Relaxed structures from a DFT study of an adlayer of atomic H on Si-terminated HfSi(210) (axes b < c < a)

They can include metastable forms and reference structures, such as a clean host or a free molecule. Learned potentials proposed many of the starting structures, and made any amorphous part.

A slab (HHf24Si24), relaxed in rev-vdW-DF2 with the first 20 atoms held:
49
Lattice="11.48 0 0 -4.7718 9.3161 0 0 0 22.5" pbc="T T F"
Si 0.788 1.233 6
Si 4.815 4.577 6
Si -1.598 5.891 6
Si 2.429 9.235 6
Hf 9.566 1.217 6.156
Hf 3.223 2.393 6.156
Hf 7.18 5.875 6.156
Hf 0.837 7.051 6.156
Hf 6.514 2.595 6.669
Hf 0.172 3.771 6.669
Hf 4.129 7.253 6.669
Hf -2.214 8.428 6.669
Si 4.923 0.411 6.825
Si 8.95 3.754 6.825
Si 2.537 5.069 6.825
Si 6.564 8.412 6.825
Si 2.329 3.303 8.543
Si 7.395 4.618 8.543
Si -0.057 7.961 8.543
Si 5.009 9.276 8.543
Hf 2.299 9.259 8.749
Hf 0.739 1.106 8.761
Hf 4.682 4.603 8.767
Hf -1.65 5.766 8.759
Hf 4.03 1.338 9.247
Hf 1.645 5.999 9.236
Hf 6.789 7.144 9.248
Si 6.466 2.506 9.341
Hf 9.19 2.491 9.255
Si 0.082 3.765 9.35
Si 4.07 7.181 9.363
Si -2.31 8.416 9.351
Hf 2.251 3.362 11.214
Hf 7.376 4.523 11.184
Hf -0.151 7.995 11.177
Hf 4.991 9.194 11.193
Si 5.02 3.261 11.253
Si -2.539 6.734 11.349
Si -0.141 2.08 11.356
Si 2.579 7.977 11.351
Hf 1.592 0.084 11.629
Hf 6.751 1.227 11.623
Hf -0.798 4.743 11.626
Hf 4.338 5.86 11.627
Si 1.553 5.901 12.036
Si 4.007 1.167 12.066
Si 9.041 2.539 12.066
Si 6.64 7.196 12.063
H 3.686 4.118 12.406

A slab (HHf24Si24), relaxed in rev-vdW-DF2 with the first 20 atoms held:
49
Lattice="11.48 0 0 -4.7718 9.3161 0 0 0 22.5" pbc="T T F"
Si 0.788 1.233 6
Si 4.815 4.577 6
Si -1.598 5.891 6
Si 2.429 9.235 6
Hf 9.566 1.217 6.156
Hf 3.223 2.393 6.156
Hf 7.18 5.875 6.156
Hf 0.837 7.051 6.156
Hf 6.514 2.595 6.669
Hf 0.172 3.771 6.669
Hf 4.129 7.253 6.669
Hf -2.214 8.428 6.669
Si 4.923 0.411 6.825
Si 8.95 3.754 6.825
Si 2.537 5.069 6.825
Si 6.564 8.412 6.825
Si 2.329 3.303 8.543
Si 7.395 4.618 8.543
Si -0.057 7.961 8.543
Si 5.009 9.276 8.543
Hf 4.686 4.627 8.74
Hf 0.74 1.101 8.753
Hf -1.652 5.761 8.769
Hf 2.296 9.276 8.759
Hf 4.025 1.335 9.231
Hf 1.642 5.994 9.243
Hf 6.788 7.149 9.242
Si 6.448 2.526 9.348
Hf 9.181 2.486 9.276
Si 0.079 3.752 9.346
Si -2.308 8.409 9.349
Si 4.059 7.193 9.355
Hf 2.232 3.345 11.177
Hf 7.36 4.496 11.231
Hf -0.158 7.992 11.182
Hf 4.975 9.195 11.2
Si -0.1 2.057 11.318
Si 4.895 3.326 11.27
Si -2.539 6.718 11.357
Si 2.552 7.981 11.356
Hf 1.611 0.068 11.635
Hf 6.757 1.276 11.618
Hf -0.797 4.721 11.635
Hf 4.347 5.904 11.618
Si 3.998 1.199 12.059
Si 9.144 2.507 12.094
Si 1.602 5.85 12.063
Si 6.646 7.199 12.055
H 7.229 2.978 12.541

A slab (HHf24Si24), relaxed in rev-vdW-DF2 with the first 20 atoms held:
49
Lattice="11.48 0 0 -4.7718 9.3161 0 0 0 22.5" pbc="T T F"
Si 0.788 1.233 6
Si 4.815 4.577 6
Si -1.598 5.891 6
Si 2.429 9.235 6
Hf 9.566 1.217 6.156
Hf 3.223 2.393 6.156
Hf 7.18 5.875 6.156
Hf 0.837 7.051 6.156
Hf 6.514 2.595 6.669
Hf 0.172 3.771 6.669
Hf 4.129 7.253 6.669
Hf -2.214 8.428 6.669
Si 4.923 0.411 6.825
Si 8.95 3.754 6.825
Si 2.537 5.069 6.825
Si 6.564 8.412 6.825
Si 2.329 3.303 8.543
Si 7.395 4.618 8.543
Si -0.057 7.961 8.543
Si 5.009 9.276 8.543
Hf 0.722 1.115 8.775
Hf 4.688 4.61 8.757
Hf -1.653 5.777 8.759
Hf 2.302 9.28 8.758
Hf 4.029 1.337 9.241
Hf 1.641 5.987 9.222
Hf 6.793 7.141 9.243
Hf 9.178 2.489 9.255
Si 0.072 3.765 9.348
Si 4.064 7.184 9.342
Si -2.317 8.424 9.35
Si 6.456 2.527 9.38
Hf 2.239 3.333 11.185
Hf 7.342 4.565 11.182
Hf -0.153 8 11.177
Hf 4.927 9.204 11.226
Si 2.53 7.915 11.25
Si -0.156 2.09 11.4
Si 4.948 3.328 11.369
Si -2.545 6.752 11.357
Hf 1.598 0.1 11.632
Hf -0.776 4.785 11.615
Hf 4.358 5.909 11.62
Hf 6.804 1.225 11.665
Si 9.056 2.701 12.01
Si 4.008 1.195 12.058
Si 1.619 5.845 12.059
Si 6.635 7.239 12.056
H 8.325 0.359 12.595

A slab (HHf24Si24), relaxed in rev-vdW-DF2 with the first 20 atoms held:
49
Lattice="11.48 0 0 -4.7718 9.3161 0 0 0 22.5" pbc="T T F"
Si 0.788 1.233 6
Si 4.815 4.577 6
Si -1.598 5.891 6
Si 2.429 9.235 6
Hf 9.566 1.217 6.156
Hf 3.223 2.393 6.156
Hf 7.18 5.875 6.156
Hf 0.837 7.051 6.156
Hf 6.514 2.595 6.669
Hf 0.172 3.771 6.669
Hf 4.129 7.253 6.669
Hf -2.214 8.428 6.669
Si 4.923 0.411 6.825
Si 8.95 3.754 6.825
Si 2.537 5.069 6.825
Si 6.564 8.412 6.825
Si 2.329 3.303 8.543
Si 7.395 4.618 8.543
Si -0.057 7.961 8.543
Si 5.009 9.276 8.543
Hf 0.741 1.109 8.764
Hf 4.683 4.619 8.754
Hf -1.646 5.769 8.764
Hf 2.3 9.276 8.774
Hf 9.182 2.487 9.249
Hf 1.642 6.005 9.239
Hf 6.796 7.145 9.248
Hf 4.036 1.351 9.254
Si 6.463 2.573 9.354
Si 0.081 3.76 9.353
Si 4.065 7.189 9.361
Si -2.296 8.424 9.356
H 5.551 0.305 10.272
Hf 2.238 3.329 11.186
Hf 7.376 4.533 11.192
Hf -0.135 8.002 11.193
Hf 4.981 9.185 11.192
Si 4.948 3.312 11.339
Si -0.152 2.075 11.355
Si -2.532 6.738 11.356
Si 2.591 7.962 11.426
Hf 1.593 0.088 11.638
Hf 6.742 1.242 11.62
Hf -0.796 4.739 11.633
Hf 4.364 5.894 11.626
Si 3.959 1.226 12.137
Si 9.038 2.547 12.062
Si 1.609 5.837 12.059
Si 6.653 7.204 12.063

A slab (HHf24Si24), relaxed in rev-vdW-DF2 with the first 20 atoms held:
49
Lattice="11.48 0 0 -4.7718 9.3161 0 0 0 22.5" pbc="T T F"
Si 0.788 1.233 6
Si 4.815 4.577 6
Si -1.598 5.891 6
Si 2.429 9.235 6
Hf 9.566 1.217 6.156
Hf 3.223 2.393 6.156
Hf 7.18 5.875 6.156
Hf 0.837 7.051 6.156
Hf 6.514 2.595 6.669
Hf 0.172 3.771 6.669
Hf 4.129 7.253 6.669
Hf -2.214 8.428 6.669
Si 4.923 0.411 6.825
Si 8.95 3.754 6.825
Si 2.537 5.069 6.825
Si 6.564 8.412 6.825
Si 2.329 3.303 8.543
Si 7.395 4.618 8.543
Si -0.057 7.961 8.543
Si 5.009 9.276 8.543
Hf 4.685 4.615 8.745
Hf 0.744 1.103 8.768
Hf -1.647 5.76 8.762
Hf 2.301 9.268 8.751
Hf 9.185 2.485 9.248
Hf 1.64 5.994 9.234
Hf 4.04 1.331 9.26
Hf 6.79 7.141 9.253
Si 6.457 2.519 9.351
Si 0.083 3.747 9.352
Si 4.064 7.184 9.353
Si -2.305 8.406 9.362
Hf 2.232 3.314 11.185
Hf 7.364 4.513 11.182
Hf -0.157 7.931 11.17
Hf 4.974 9.174 11.194
Si 4.935 3.344 11.256
Si 2.548 7.978 11.348
Si -0.158 2.055 11.37
Si -2.55 6.706 11.359
Hf 6.697 1.238 11.647
Hf -0.803 4.72 11.628
Hf 4.341 5.894 11.621
Hf 1.57 0.048 11.65
Si 1.597 5.826 12.045
Si 3.94 1.172 12.059
Si 9.018 2.516 12.066
Si 6.634 7.185 12.064
H 5.197 1.247 13.098

A slab (H4Hf24Si24), relaxed in rev-vdW-DF2 with the first 20 atoms held:
52
Lattice="11.48 0 0 -4.7718 9.3161 0 0 0 22.5" pbc="T T F"
Si 0.788 1.233 6
Si 4.815 4.577 6
Si -1.598 5.891 6
Si 2.429 9.235 6
Hf 9.566 1.217 6.156
Hf 3.223 2.393 6.156
Hf 7.18 5.875 6.156
Hf 0.837 7.051 6.156
Hf 6.514 2.595 6.669
Hf 0.172 3.771 6.669
Hf 4.129 7.253 6.669
Hf -2.214 8.428 6.669
Si 4.923 0.411 6.825
Si 8.95 3.754 6.825
Si 2.537 5.069 6.825
Si 6.564 8.412 6.825
Si 2.329 3.303 8.543
Si 7.395 4.618 8.543
Si -0.057 7.961 8.543
Si 5.009 9.276 8.543
Hf 0.723 1.113 8.759
Hf 4.684 4.586 8.759
Hf -1.663 5.771 8.759
Hf 2.298 9.244 8.759
Hf 4.04 1.345 9.24
Hf 9.193 2.492 9.228
Hf 1.654 6.003 9.24
Hf 6.807 7.15 9.228
Si 6.482 2.492 9.341
Si 0.073 3.794 9.341
Si 4.096 7.15 9.341
Si -2.313 8.452 9.341
Si -0.126 2.196 11.246
Hf 2.29 3.398 11.209
Hf 7.464 4.514 11.224
Si -2.512 6.854 11.246
Hf -0.096 8.056 11.209
Hf 5.078 9.172 11.224
Si 5.07 3.262 11.251
Si 2.685 7.92 11.252
Hf 1.54 0.111 11.622
Hf 6.738 1.175 11.613
Hf -0.845 4.77 11.622
Hf 4.352 5.833 11.613
Si 3.947 1.24 12.032
Si 9.069 2.445 12.013
Si 1.562 5.898 12.032
Si 6.683 7.103 12.013
H -0.21 0.428 12.515
H 3.674 4.152 12.455
H -2.596 5.085 12.515
H 1.285 8.812 12.456

A slab (H4Hf24Si24), relaxed in rev-vdW-DF2 with the first 20 atoms held:
52
Lattice="11.48 0 0 -4.7718 9.3161 0 0 0 22.5" pbc="T T F"
Si 0.788 1.233 6
Si 4.815 4.577 6
Si -1.598 5.891 6
Si 2.429 9.235 6
Hf 9.566 1.217 6.156
Hf 3.223 2.393 6.156
Hf 7.18 5.875 6.156
Hf 0.837 7.051 6.156
Hf 6.514 2.595 6.669
Hf 0.172 3.771 6.669
Hf 4.129 7.253 6.669
Hf -2.214 8.428 6.669
Si 4.923 0.411 6.825
Si 8.95 3.754 6.825
Si 2.537 5.069 6.825
Si 6.564 8.412 6.825
Si 2.329 3.303 8.543
Si 7.395 4.618 8.543
Si -0.057 7.961 8.543
Si 5.009 9.276 8.543
Hf 0.733 1.117 8.735
Hf 4.686 4.629 8.745
Hf 2.303 9.259 8.747
Hf -1.671 5.766 8.784
Hf 4.03 1.319 9.202
Hf 9.207 2.483 9.246
Hf 1.645 6.002 9.241
Hf 6.782 7.152 9.232
Si 6.475 2.497 9.315
Si -2.327 8.434 9.327
Si 0.078 3.787 9.362
Si 4.075 7.18 9.388
Si 4.944 3.207 11.069
Hf 2.284 3.417 11.244
Hf -0.149 8.036 11.17
Hf 5 9.226 11.178
Si -0.069 2.112 11.296
Hf 7.352 4.496 11.323
Si -2.557 6.842 11.26
Si 2.579 7.997 11.346
Hf 1.635 0.135 11.608
Hf 6.781 1.294 11.626
Hf -0.863 4.761 11.657
Hf 4.401 5.841 11.677
Si 9.189 2.441 12.024
Si 1.527 5.937 12.035
Si 6.675 7.359 12
Si 4.039 1.22 12.067
H 3.603 4.227 12.531
H 7.071 3.009 12.623
H 5.903 4.938 12.641
H 8.834 5.063 12.599

A slab (H4Hf24Si24), relaxed in rev-vdW-DF2 with the first 20 atoms held:
52
Lattice="11.48 0 0 -4.7718 9.3161 0 0 0 22.5" pbc="T T F"
Si 0.788 1.233 6
Si 4.815 4.577 6
Si -1.598 5.891 6
Si 2.429 9.235 6
Hf 9.566 1.217 6.156
Hf 3.223 2.393 6.156
Hf 7.18 5.875 6.156
Hf 0.837 7.051 6.156
Hf 6.514 2.595 6.669
Hf 0.172 3.771 6.669
Hf 4.129 7.253 6.669
Hf -2.214 8.428 6.669
Si 4.923 0.411 6.825
Si 8.95 3.754 6.825
Si 2.537 5.069 6.825
Si 6.564 8.412 6.825
Si 2.329 3.303 8.543
Si 7.395 4.618 8.543
Si -0.057 7.961 8.543
Si 5.009 9.276 8.543
Hf 0.745 1.092 8.75
Hf -1.643 5.756 8.745
Hf 2.299 9.279 8.717
Hf 4.676 4.61 8.776
Hf 4.024 1.333 9.239
Hf 9.172 2.495 9.218
Hf 1.656 6.01 9.245
Si 6.452 2.51 9.336
Si 0.076 3.778 9.333
Hf 6.81 7.132 9.257
Si 4.088 7.177 9.355
Si -2.303 8.416 9.356
Si -0.183 2.107 11.141
Si 5.012 3.27 11.246
Hf 7.409 4.493 11.179
Hf -0.121 8.03 11.178
Si 2.564 8.051 11.2
Hf 2.225 3.409 11.254
Si -2.449 6.713 11.294
Hf 5.058 9.145 11.28
Hf 1.542 0.057 11.648
Hf 6.756 1.26 11.619
Hf -0.686 4.726 11.655
Hf 4.36 5.918 11.654
Si 6.815 7.043 12.038
Si 3.99 1.187 12.067
Si 9.087 2.537 12.051
Si 1.624 6.078 12.054
H 3.651 4.189 12.462
H 11.269 0.321 12.594
H 0.874 3.953 12.638
H 4.743 7.639 12.593

A slab (H4Hf24Si24), relaxed in rev-vdW-DF2 with the first 20 atoms held:
52
Lattice="11.48 0 0 -4.7718 9.3161 0 0 0 22.5" pbc="T T F"
Si 0.788 1.233 6
Si 4.815 4.577 6
Si -1.598 5.891 6
Si 2.429 9.235 6
Hf 9.566 1.217 6.156
Hf 3.223 2.393 6.156
Hf 7.18 5.875 6.156
Hf 0.837 7.051 6.156
Hf 6.514 2.595 6.669
Hf 0.172 3.771 6.669
Hf 4.129 7.253 6.669
Hf -2.214 8.428 6.669
Si 4.923 0.411 6.825
Si 8.95 3.754 6.825
Si 2.537 5.069 6.825
Si 6.564 8.412 6.825
Si 2.329 3.303 8.543
Si 7.395 4.618 8.543
Si -0.057 7.961 8.543
Si 5.009 9.276 8.543
Hf 0.738 1.108 8.738
Hf 4.683 4.608 8.742
Hf -1.657 5.761 8.77
Hf 2.295 9.255 8.766
Hf 4.036 1.337 9.227
Hf 1.644 6.003 9.243
Hf 6.792 7.149 9.23
Si 6.482 2.497 9.342
Hf 9.201 2.485 9.255
Si 4.08 7.164 9.344
Si -2.317 8.435 9.329
Si 0.081 3.776 9.357
Si 4.994 3.281 11.162
Hf 2.276 3.404 11.215
Si -2.537 6.83 11.234
Hf -0.131 8.062 11.2
Hf 5.026 9.185 11.181
Si -0.069 2.094 11.284
Hf 7.433 4.497 11.271
Si 2.652 7.933 11.252
Hf 1.613 0.096 11.617
Hf 6.754 1.245 11.648
Hf -0.853 4.737 11.647
Hf 4.343 5.853 11.614
Si 3.969 1.266 12.046
Si 9.188 2.407 12.033
Si 1.545 5.906 12.043
Si 6.661 7.204 12.049
H 3.653 4.178 12.446
H 1.299 8.831 12.399
H 7.183 2.966 12.573
H 8.863 5.042 12.581

A slab (H6Hf24Si24), relaxed in rev-vdW-DF2 with the first 20 atoms held:
54
Lattice="11.48 0 0 -4.7718 9.3161 0 0 0 22.5" pbc="T T F"
Si 0.788 1.233 6
Si 4.815 4.577 6
Si -1.598 5.891 6
Si 2.429 9.235 6
Hf 9.566 1.217 6.156
Hf 3.223 2.393 6.156
Hf 7.18 5.875 6.156
Hf 0.837 7.051 6.156
Hf 6.514 2.595 6.669
Hf 0.172 3.771 6.669
Hf 4.129 7.253 6.669
Hf -2.214 8.428 6.669
Si 4.923 0.411 6.825
Si 8.95 3.754 6.825
Si 2.537 5.069 6.825
Si 6.564 8.412 6.825
Si 2.329 3.303 8.543
Si 7.395 4.618 8.543
Si -0.057 7.961 8.543
Si 5.009 9.276 8.543
Hf -1.646 5.768 8.737
Hf 2.298 9.291 8.719
Hf 0.73 1.099 8.755
Hf 4.679 4.595 8.764
Hf 4.029 1.34 9.228
Hf 9.167 2.5 9.215
Hf 1.65 5.992 9.203
Hf 6.823 7.135 9.247
Si 0.064 3.784 9.323
Si 4.101 7.149 9.319
Si 6.466 2.512 9.371
Si -2.306 8.439 9.362
Si 2.583 7.927 11.015
Si -0.202 2.13 11.146
Hf 7.405 4.551 11.173
Hf -0.086 8.099 11.244
Si 5.027 3.289 11.26
Hf 2.219 3.441 11.251
Si -2.443 6.756 11.291
Hf 4.989 9.164 11.321
Hf -0.676 4.769 11.629
Hf 4.355 5.919 11.65
Hf 1.518 0.085 11.656
Hf 6.788 1.187 11.674
Si 3.903 1.288 12.023
Si 9.09 2.681 12.006
Si 6.806 7.086 12.035
Si 1.643 6.08 12.059
H 3.619 4.237 12.48
H 8.279 0.238 12.61
H 11.237 0.371 12.613
H 0.863 3.983 12.635
H 4.693 7.649 12.602
H 1.132 8.982 12.586

A slab (H6Hf24Si24), relaxed in rev-vdW-DF2 with the first 20 atoms held:
54
Lattice="11.48 0 0 -4.7718 9.3161 0 0 0 22.5" pbc="T T F"
Si 0.788 1.233 6
Si 4.815 4.577 6
Si -1.598 5.891 6
Si 2.429 9.235 6
Hf 9.566 1.217 6.156
Hf 3.223 2.393 6.156
Hf 7.18 5.875 6.156
Hf 0.837 7.051 6.156
Hf 6.514 2.595 6.669
Hf 0.172 3.771 6.669
Hf 4.129 7.253 6.669
Hf -2.214 8.428 6.669
Si 4.923 0.411 6.825
Si 8.95 3.754 6.825
Si 2.537 5.069 6.825
Si 6.564 8.412 6.825
Si 2.329 3.303 8.543
Si 7.395 4.618 8.543
Si -0.057 7.961 8.543
Si 5.009 9.276 8.543
Hf 0.737 1.099 8.736
Hf 2.294 9.278 8.72
Hf 4.674 4.602 8.766
Hf -1.646 5.757 8.75
Hf 4.038 1.351 9.234
Hf 9.178 2.49 9.212
Hf 1.648 6.002 9.226
Hf 6.818 7.139 9.241
Si 6.471 2.51 9.346
Si 0.072 3.788 9.335
Si 4.098 7.152 9.334
Si -2.305 8.448 9.341
Si -0.166 2.123 11.135
Si 2.64 7.98 11.101
Hf 7.488 4.516 11.228
Si -2.442 6.831 11.205
Hf -0.071 8.094 11.223
Si 5.053 3.293 11.257
Hf 2.244 3.436 11.255
Hf 5.091 9.128 11.267
Hf 1.538 0.089 11.633
Hf 6.731 1.203 11.615
Hf -0.749 4.74 11.65
Hf 4.37 5.917 11.654
Si 3.92 1.292 12.023
Si 9.099 2.428 12.014
Si 1.63 6.051 12.041
Si 6.832 7.068 12.028
H 3.648 4.226 12.483
H -2.528 5.012 12.506
H 1.152 8.964 12.542
H 11.28 0.341 12.593
H 0.852 4.007 12.611
H 4.757 7.637 12.598

A slab (H6Hf24Si24), relaxed in rev-vdW-DF2 with the first 20 atoms held:
54
Lattice="11.48 0 0 -4.7718 9.3161 0 0 0 22.5" pbc="T T F"
Si 0.788 1.233 6
Si 4.815 4.577 6
Si -1.598 5.891 6
Si 2.429 9.235 6
Hf 9.566 1.217 6.156
Hf 3.223 2.393 6.156
Hf 7.18 5.875 6.156
Hf 0.837 7.051 6.156
Hf 6.514 2.595 6.669
Hf 0.172 3.771 6.669
Hf 4.129 7.253 6.669
Hf -2.214 8.428 6.669
Si 4.923 0.411 6.825
Si 8.95 3.754 6.825
Si 2.537 5.069 6.825
Si 6.564 8.412 6.825
Si 2.329 3.303 8.543
Si 7.395 4.618 8.543
Si -0.057 7.961 8.543
Si 5.009 9.276 8.543
Hf 0.758 1.085 8.722
Hf 4.675 4.634 8.72
Hf -1.629 5.736 8.741
Hf 2.287 9.303 8.742
Hf 4.041 1.353 9.246
Hf 9.186 2.478 9.241
Hf 1.629 5.987 9.225
Hf 6.793 7.145 9.226
Si 0.082 3.748 9.347
Si 4.062 7.171 9.316
Si -2.301 8.428 9.325
Si 6.462 2.538 9.359
Si -2.5 6.754 11.115
Si 2.585 7.981 11.106
Si -0.09 1.982 11.185
Hf 2.224 3.418 11.237
Si 4.935 3.426 11.194
Hf 5.042 9.101 11.23
Hf 7.471 4.494 11.296
Hf -0.136 8.1 11.278
Hf 1.713 0.057 11.644
Hf -0.764 4.703 11.647
Hf 4.399 6.002 11.623
Hf 6.736 1.292 11.658
Si 9.233 2.366 12.038
Si 3.989 1.47 12.059
Si 1.665 5.998 12.071
Si 6.844 7.16 12.074
H 1.164 8.982 12.543
H 7.094 3.018 12.622
H 0.833 3.955 12.584
H -2.531 4.967 12.579
H 4.704 7.699 12.62
H -1.494 8.639 12.655

A slab (H8Hf24Si24), relaxed in rev-vdW-DF2 with the first 20 atoms held:
56
Lattice="11.48 0 0 -4.7718 9.3161 0 0 0 22.5" pbc="T T F"
Si 0.788 1.233 6
Si 4.815 4.577 6
Si -1.598 5.891 6
Si 2.429 9.235 6
Hf 9.566 1.217 6.156
Hf 3.223 2.393 6.156
Hf 7.18 5.875 6.156
Hf 0.837 7.051 6.156
Hf 6.514 2.595 6.669
Hf 0.172 3.771 6.669
Hf 4.129 7.253 6.669
Hf -2.214 8.428 6.669
Si 4.923 0.411 6.825
Si 8.95 3.754 6.825
Si 2.537 5.069 6.825
Si 6.564 8.412 6.825
Si 2.329 3.303 8.543
Si 7.395 4.618 8.543
Si -0.057 7.961 8.543
Si 5.009 9.276 8.543
Hf 0.755 1.081 8.726
Hf 4.671 4.638 8.726
Hf -1.631 5.739 8.726
Hf 2.285 9.296 8.726
Hf 4.029 1.348 9.224
Hf 9.188 2.48 9.222
Hf 1.643 6.006 9.223
Hf 6.802 7.138 9.222
Si 6.47 2.515 9.338
Si 0.083 3.778 9.336
Si 4.084 7.174 9.338
Si -2.303 8.436 9.336
Si -0.09 2.096 11.101
Si 5.003 3.357 11.102
Si -2.475 6.754 11.101
Si 2.617 8.015 11.102
Hf 2.269 3.474 11.276
Hf 7.502 4.468 11.282
Hf -0.117 8.132 11.276
Hf 5.116 9.126 11.282
Hf 1.635 0.055 11.656
Hf 6.742 1.291 11.656
Hf -0.752 4.713 11.656
Hf 4.356 5.949 11.656
Si 3.989 1.448 12.037
Si 9.249 2.385 12.027
Si 1.603 6.106 12.037
Si 6.863 7.043 12.027
H -0.128 0.288 12.582
H 7.117 3.011 12.627
H 0.863 4.011 12.627
H 3.536 4.365 12.566
H -2.514 4.944 12.582
H 4.731 7.669 12.627
H -1.522 8.669 12.627
H 1.151 9.023 12.566

A slab (H8Hf24Si24), relaxed in rev-vdW-DF2 with the first 20 atoms held:
56
Lattice="11.48 0 0 -4.7718 9.3161 0 0 0 22.5" pbc="T T F"
Si 0.788 1.233 6
Si 4.815 4.577 6
Si -1.598 5.891 6
Si 2.429 9.235 6
Hf 9.566 1.217 6.156
Hf 3.223 2.393 6.156
Hf 7.18 5.875 6.156
Hf 0.837 7.051 6.156
Hf 6.514 2.595 6.669
Hf 0.172 3.771 6.669
Hf 4.129 7.253 6.669
Hf -2.214 8.428 6.669
Si 4.923 0.411 6.825
Si 8.95 3.754 6.825
Si 2.537 5.069 6.825
Si 6.564 8.412 6.825
Si 2.329 3.303 8.543
Si 7.395 4.618 8.543
Si -0.057 7.961 8.543
Si 5.009 9.276 8.543
Hf 0.75 1.083 8.732
Hf 4.674 4.638 8.734
Hf -1.628 5.74 8.734
Hf 2.291 9.291 8.707
Hf 4.024 1.331 9.22
Hf 9.195 2.482 9.229
Hf 6.795 7.135 9.219
Si 6.464 2.509 9.316
Si 0.09 3.771 9.349
Hf 1.662 5.996 9.287
Si -2.312 8.419 9.332
Si 4.083 7.181 9.353
Si -0.089 2.092 11.139
Si 4.985 3.325 11.091
Si -2.501 6.734 11.112
Si 2.534 8.107 11.127
Hf 2.271 3.391 11.238
Hf -0.172 8.076 11.23
Hf 7.472 4.442 11.28
Hf 5.094 9.128 11.278
Hf 6.776 1.355 11.636
Hf 1.619 0.042 11.654
Hf -0.758 4.704 11.674
Hf 4.296 5.953 11.69
Si 9.254 2.388 12.049
Si 6.817 7.021 12.018
Si 4.054 1.336 12.071
Si 1.548 6.137 12.068
H 3.568 4.254 12.48
H -2.539 4.995 12.545
H 11.334 0.236 12.588
H 0.975 4.211 12.619
H 4.675 7.674 12.637
H -1.54 8.65 12.604
H 7.115 3.04 12.673
H 2.746 6.166 13.145

A slab (H10Hf24Si24), relaxed in rev-vdW-DF2 with the first 20 atoms held:
58
Lattice="11.48 0 0 -4.7718 9.3161 0 0 0 22.5" pbc="T T F"
Si 0.788 1.233 6
Si 4.815 4.577 6
Si -1.598 5.891 6
Si 2.429 9.235 6
Hf 9.566 1.217 6.156
Hf 3.223 2.393 6.156
Hf 7.18 5.875 6.156
Hf 0.837 7.051 6.156
Hf 6.514 2.595 6.669
Hf 0.172 3.771 6.669
Hf 4.129 7.253 6.669
Hf -2.214 8.428 6.669
Si 4.923 0.411 6.825
Si 8.95 3.754 6.825
Si 2.537 5.069 6.825
Si 6.564 8.412 6.825
Si 2.329 3.303 8.543
Si 7.395 4.618 8.543
Si -0.057 7.961 8.543
Si 5.009 9.276 8.543
Hf 0.749 1.086 8.713
Hf 4.676 4.637 8.743
Hf -1.627 5.742 8.713
Hf 2.297 9.292 8.721
Hf 4.028 1.339 9.229
Hf 9.184 2.501 9.243
Hf 6.79 7.154 9.238
Si 6.457 2.514 9.322
Si 0.086 3.787 9.342
Hf 1.664 6.001 9.296
Si -2.315 8.441 9.329
Si 4.074 7.183 9.358
Si -2.499 6.7 11.032
Si -0.09 2.057 11.06
Si 4.972 3.319 11.12
Hf 2.248 3.377 11.238
Hf 7.435 4.436 11.244
Hf -0.187 8.055 11.235
Si 2.521 8.098 11.162
Hf 5.047 9.127 11.24
Hf 6.745 1.347 11.653
Hf -0.777 4.643 11.705
Hf 4.266 5.94 11.7
Hf -3.172 9.296 11.695
Si 6.783 6.98 12.031
Si 4.017 1.316 12.069
Si 9.228 2.354 12.061
Si 1.514 6.106 12.08
H 11.259 0.307 12.51
H 3.547 4.232 12.482
H 8.876 4.993 12.476
H -1.55 8.611 12.634
H 7.302 2.994 12.7
H 0.952 4.173 12.653
H 4.862 7.619 12.676
H -3.912 7.827 13.13
H -1.478 3.218 13.175
H 2.727 6.151 13.152

A slab (H10Hf24Si24), relaxed in rev-vdW-DF2 with the first 20 atoms held:
58
Lattice="11.48 0 0 -4.7718 9.3161 0 0 0 22.5" pbc="T T F"
Si 0.788 1.233 6
Si 4.815 4.577 6
Si -1.598 5.891 6
Si 2.429 9.235 6
Hf 9.566 1.217 6.156
Hf 3.223 2.393 6.156
Hf 7.18 5.875 6.156
Hf 0.837 7.051 6.156
Hf 6.514 2.595 6.669
Hf 0.172 3.771 6.669
Hf 4.129 7.253 6.669
Hf -2.214 8.428 6.669
Si 4.923 0.411 6.825
Si 8.95 3.754 6.825
Si 2.537 5.069 6.825
Si 6.564 8.412 6.825
Si 2.329 3.303 8.543
Si 7.395 4.618 8.543
Si -0.057 7.961 8.543
Si 5.009 9.276 8.543
Hf 0.754 1.085 8.724
Hf 4.679 4.629 8.736
Hf -1.632 5.752 8.706
Hf 2.288 9.292 8.722
Hf 4.023 1.343 9.218
Hf 9.169 2.498 9.241
Si 6.449 2.513 9.339
Si 0.07 3.788 9.315
Hf 1.671 6.002 9.262
Si 4.093 7.175 9.343
Hf 6.806 7.156 9.277
Si -2.302 8.425 9.355
Si -0.114 2.075 11.069
Si 4.952 3.337 11.126
Si -2.478 6.604 11.137
Si 2.578 8.032 11.079
Hf 2.208 3.429 11.229
Hf 7.361 4.47 11.194
Hf 5.029 9.162 11.241
Hf -0.165 8.094 11.286
Hf 6.682 1.286 11.672
Hf -0.72 4.657 11.663
Hf 4.293 5.967 11.706
Hf -3.18 9.291 11.705
Si 3.915 1.402 12.02
Si 9.154 2.448 12.032
Si 1.536 6.103 12.082
Si 6.809 6.978 12.06
H 11.252 0.371 12.498
H 3.532 4.262 12.453
H 7.309 2.981 12.64
H 1.036 9.04 12.598
H 0.951 4.173 12.703
H 4.876 7.652 12.667
H -1.582 8.562 12.671
H -1.629 3.416 13.133
H -3.918 7.908 13.143
H 2.709 6.194 13.174
